Relaxed structures: Pm-3n Nb3Te(100) on P-1 HfZrO4(001) [baddeleyite (001)]

1 cell of Nb3Te(100) on 1 of HfZrO4(001), with [001] along [100]; the film is strained by −1.1% and −2.6% in the plane and +1.1% along its normal. The learned potential PET-MAD placed the film on the substrate, for up to three pairs of terminations. DFT then relaxed up to 6 Å on each side of the interface, with the rest of the substrate held and the rest of the film rigid, and the same atoms of each slab alone.

The interface (8 Hf, 15 Nb, 32 O, 5 Te and 8 Zr atoms), relaxed in r2SCAN+rVV10:
68
Lattice="5.1182 0 0 0.0125 5.1936 0 0 0 48" pbc="T T F"
O 2.811 3.72 7.238
O 5.106 1.075 7.581
Zr 1.569 5.01 8.134
Hf 3.939 2.479 8.415
O 0.357 3.677 8.897
O 2.361 1.356 9.304
O 2.75 3.999 9.808
O 4.689 1.725 10.345
Hf 1.266 2.856 10.72
Zr 3.507 0.26 11.101
O 0.067 4.308 11.465
O 1.918 1.36 12.06
O 2.393 3.861 12.37
O 4.216 0.894 13.056
Zr 0.838 4.999 13.331
Hf 3.048 2.41 13.759
O 4.775 3.48 14.036
O 1.483 1.296 14.74
O 1.979 3.943 14.956
O 3.805 1.758 15.659
Hf 0.415 2.828 15.937
Zr 2.624 0.239 16.364
O 4.364 4.344 16.64
O 1.045 1.368 17.352
O 1.555 3.859 17.568
O 3.354 0.883 18.28
Zr 5.094 4.988 18.555
Hf 2.185 2.399 18.983
O 3.913 3.469 19.26
O 0.621 1.284 19.964
O 1.117 3.932 20.18
O 2.943 1.747 20.883
Hf 4.67 2.817 21.16
Zr 1.762 0.228 21.588
O 3.502 4.333 21.864
O 0.187 1.355 22.567
O 0.696 3.852 22.804
O 2.47 0.825 23.532
Zr 4.228 4.966 23.788
Hf 1.34 2.389 24.194
O 3.119 3.381 24.409
O 4.889 1.261 25.168
O 0.285 3.899 25.463
O 2.091 1.814 26.119
Hf 3.832 2.792 26.381
Zr 0.971 0.219 26.754
O 2.801 4.463 26.868
O 4.76 1.505 27.782
Nb 3.397 0.1 28.704
Nb 0.501 1.417 29.872
Te 3.016 2.774 29.972
Nb 0.479 4.139 29.989
Nb 3.105 0.188 31.325
Te 0.542 0.19 32.633
Nb 1.834 2.774 32.624
Nb 4.38 2.774 32.622
Nb 3.107 0.178 33.961
Nb 0.542 1.471 35.294
Te 3.104 2.778 35.292
Nb 0.547 4.083 35.293
Nb 3.099 0.181 36.64
Te 0.54 0.179 37.855
Nb 1.829 2.776 37.976
Nb 4.378 2.776 37.977
Nb 3.1 0.179 39.371
Nb 0.542 1.418 40.395
Nb 0.548 4.139 40.396
Te 3.104 2.773 40.791

The strained slab of Pm-3n Nb3Te(100) alone (15 Nb and 5 Te atoms), relaxed in r2SCAN+rVV10:
20
Lattice="5.1182 0 0 0.0125 5.1936 0 0 0 25.6" pbc="T T F"
Nb 3.066 0.256 6.782
Te 3.08 2.853 7.845
Nb 0.518 1.5 8.022
Nb 0.523 4.206 8.021
Nb 3.072 0.256 9.29
Te 0.513 0.256 10.647
Nb 1.815 2.852 10.594
Nb 4.342 2.853 10.594
Nb 3.073 0.256 11.952
Nb 0.517 1.546 13.287
Te 3.079 2.853 13.285
Nb 0.523 4.159 13.286
Nb 3.075 0.257 14.633
Te 0.515 0.254 15.848
Nb 1.804 2.851 15.969
Nb 4.353 2.851 15.97
Nb 3.075 0.254 17.363
Nb 0.517 1.493 18.387
Nb 0.524 4.214 18.389
Te 3.08 2.848 18.783

The interface (8 Hf, 15 Nb, 32 O, 5 Te and 8 Zr atoms), relaxed in r2SCAN+rVV10:
68
Lattice="5.1182 0 0 0.0125 5.1936 0 0 0 48" pbc="T T F"
O 3.239 4.133 7.255
O 0.469 1.612 7.576
Hf 2.005 2.866 8.179
Zr 4.379 0.219 8.384
O 0.769 4.178 8.92
O 2.803 1.336 9.315
O 3.156 3.843 9.838
O 5.11 0.973 10.355
Zr 1.675 5.004 10.748
Hf 3.931 2.415 11.131
O 0.477 3.546 11.495
O 2.356 1.329 12.082
O 2.816 3.974 12.399
O 4.668 1.769 13.07
Hf 1.277 2.839 13.347
Zr 3.487 0.25 13.775
O 0.108 4.355 14.05
O 1.907 1.379 14.762
O 2.418 3.871 14.978
O 4.216 0.894 15.691
Zr 0.838 4.999 15.966
Hf 3.048 2.41 16.394
O 4.775 3.48 16.671
O 1.483 1.296 17.374
O 1.979 3.943 17.59
O 3.805 1.758 18.294
Hf 0.415 2.828 18.571
Zr 2.624 0.239 18.999
O 4.364 4.344 19.274
O 1.045 1.368 19.986
O 1.555 3.859 20.202
O 3.354 0.883 20.915
Zr 5.094 4.988 21.19
Hf 2.185 2.399 21.618
O 3.913 3.469 21.895
O 0.624 1.281 22.591
O 1.119 3.933 22.825
O 2.917 1.796 23.548
Hf 4.659 2.832 23.803
Zr 1.782 0.223 24.213
O 3.571 4.418 24.429
O 0.198 1.37 25.195
O 0.718 3.876 25.481
O 2.502 0.802 26.152
Zr 4.269 4.998 26.433
Hf 1.387 2.385 26.762
O 3.186 3.33 26.871
O 0.087 1.143 27.815
Nb 3.817 2.543 28.711
Nb 0.925 1.243 29.889
Nb 0.902 3.71 29.986
Te 3.443 5.068 29.973
Nb 3.536 2.465 31.331
Te 0.974 2.466 32.639
Nb 2.266 5.073 32.629
Nb 4.811 5.075 32.627
Nb 3.539 2.478 33.966
Nb 0.967 1.184 35.299
Nb 0.974 3.765 35.299
Te 3.536 5.073 35.298
Nb 3.531 2.476 36.646
Te 0.972 2.473 37.86
Nb 2.261 5.07 37.982
Nb 4.81 5.07 37.983
Nb 3.532 2.473 39.376
Nb 0.968 1.24 40.402
Nb 0.974 3.712 40.4
Te 3.536 5.067 40.796

The interface (8 Hf, 15 Nb, 32 O, 5 Te and 8 Zr atoms), relaxed in r2SCAN+rVV10:
68
Lattice="5.1182 0 0 0.0125 5.1936 0 0 0 48" pbc="T T F"
O 2.811 3.72 7.056
O 5.106 1.075 7.399
Zr 1.569 5.01 7.952
Hf 3.939 2.479 8.233
O 0.357 3.677 8.715
O 2.361 1.356 9.122
O 2.75 3.999 9.626
O 4.689 1.725 10.163
Hf 1.266 2.856 10.538
Zr 3.507 0.26 10.919
O 0.067 4.308 11.283
O 1.918 1.36 11.879
O 2.393 3.861 12.188
O 4.216 0.894 12.874
Zr 0.838 4.999 13.149
Hf 3.048 2.41 13.577
O 4.775 3.48 13.854
O 1.483 1.296 14.558
O 1.979 3.943 14.774
O 3.805 1.758 15.477
Hf 0.415 2.828 15.755
Zr 2.624 0.239 16.183
O 4.364 4.344 16.458
O 1.045 1.368 17.17
O 1.555 3.859 17.386
O 3.354 0.883 18.098
Zr 5.094 4.988 18.373
Hf 2.185 2.399 18.801
O 3.913 3.469 19.078
O 0.621 1.284 19.782
O 1.117 3.932 19.998
O 2.943 1.747 20.701
Hf 4.67 2.817 20.979
Zr 1.762 0.228 21.406
O 3.502 4.333 21.682
O 0.193 1.36 22.372
O 0.691 3.862 22.636
O 2.482 0.845 23.338
Zr 4.214 4.957 23.622
Hf 1.331 2.39 24.004
O 3.081 3.428 24.297
O 4.891 1.259 24.95
O 0.283 3.834 25.321
O 2.107 1.788 25.924
Hf 3.837 2.715 26.271
Zr 1.045 0.18 26.491
O 2.931 4.457 26.843
O 4.643 1.276 27.571
Nb 3.235 5.16 28.838
Te 1.847 2.753 29.231
Nb 0.602 0.23 29.321
Nb 4.397 2.833 30.397
Te 4.344 0.211 31.807
Nb 1.82 1.505 31.839
Nb 1.824 4.09 31.827
Nb 4.383 2.807 33.095
Nb 0.53 0.224 34.458
Nb 3.097 0.225 34.458
Te 1.82 2.82 34.459
Nb 4.379 2.821 35.791
Te 4.372 0.226 37.063
Nb 1.815 1.539 37.141
Nb 1.823 4.105 37.139
Nb 4.381 2.823 38.448
Nb 0.486 0.23 39.679
Nb 3.135 0.23 39.678
Te 1.82 2.827 39.936
Nb 4.377 2.823 40.951

The strained slab of Pm-3n Nb3Te(100) alone (15 Nb and 5 Te atoms), relaxed in r2SCAN+rVV10:
20
Lattice="5.1182 0 0 0.0125 5.1936 0 0 0 25.6" pbc="T T F"
Te 1.747 2.833 6.794
Nb 0.406 0.237 7.21
Nb 3.075 0.235 7.21
Nb 4.306 2.833 8.181
Nb 1.743 1.552 9.618
Nb 1.75 4.114 9.618
Te 4.3 0.236 9.711
Nb 4.306 2.833 10.922
Nb 0.456 0.236 12.299
Nb 3.024 0.237 12.299
Te 1.747 2.832 12.3
Nb 4.306 2.833 13.632
Te 4.299 0.237 14.903
Nb 1.742 1.551 14.981
Nb 1.749 4.117 14.98
Nb 4.308 2.835 16.289
Nb 0.412 0.242 17.52
Nb 3.062 0.242 17.518
Te 1.746 2.839 17.776
Nb 4.303 2.835 18.792
